Computed properties of La5YCl6 (Cm)

This crystal was derived from YB (R-3m; itself a constructed crystal) by replacing B by Cl, then replacing 83.3% of the Y by La in an ordered pattern.

How was it computed?
rVV10: plane-wave DFT, gave the structure
r2SCAN+D3(BJ): meta-GGA DFT, relaxed for itself

Computing times, on virtual CPUs of a shared AMD EPYC server
Method | k-points | One run
rVV10 | 6×6×3 | 2.1 min on 1 CPU
r2SCAN+D3(BJ) | 6×6×3 | 2.2 min on 1 CPU
One run is the wall time to compute the 12-atom cell from scratch, at fixed geometry with those k-points, plus any analysis of its bands, orbitals and charges, which differs between methods.

The density of states is a broadened average over interpolated bands, and can be 20% or more from the value at the Fermi level itself. The geometry comes from the rVV10 functional, which tends to make lattice constants too large, by up to about 3%.

Where are the atoms?
The crystal is monoclinic (Cm). Its primitive cell in extended XYZ format, in Å:
12
Lattice="-5.9459 3.4328 -0.0011 5.946 3.4329 0.0021 -1.9853 -1.1462 -9.3142" pbc="T T T"
Cl 2.043 1.179 -7.943
Cl -2.043 1.168 -7.943
Cl -0.01 4.512 -7.942
Cl 0 4.554 -1.428
Cl 2.001 1.155 -1.416
Cl -2.002 1.156 -1.429
La 4.047 2.337 -6.086
La -0.002 2.188 -6.103
La -4.052 2.337 -6.104
La -1.984 3.432 -3.323
La 1.981 3.432 -3.322
Y 0.002 0.001 -2.837

What is known of its stability?
At 0 K, rVV10 finds no imaginary vibration at the zone centre, though r2SCAN+D3(BJ) finds a vibration that is very soft or unstable. Its rVV10 energy of mixing from YCl and LaCl in the R-3m structure is −14 meV/atom.

What does the calculation predict?
Property | Method and value
Formation energy (eV/atom) | rVV10 gives −1.601, r2SCAN+D3(BJ) gives −1.744
Volume per atom (Å³) | rVV10 gives 31.68, r2SCAN+D3(BJ) gives 30.77
Bulk modulus (GPa) | rVV10 gives 23
Density of states within 0.4 eV of E_F (states/eV per atom) | rVV10 gives 0.94, r2SCAN+D3(BJ) gives 0.70
Shear modulus (GPa) | rVV10 gives 10

It has no band gap in rVV10.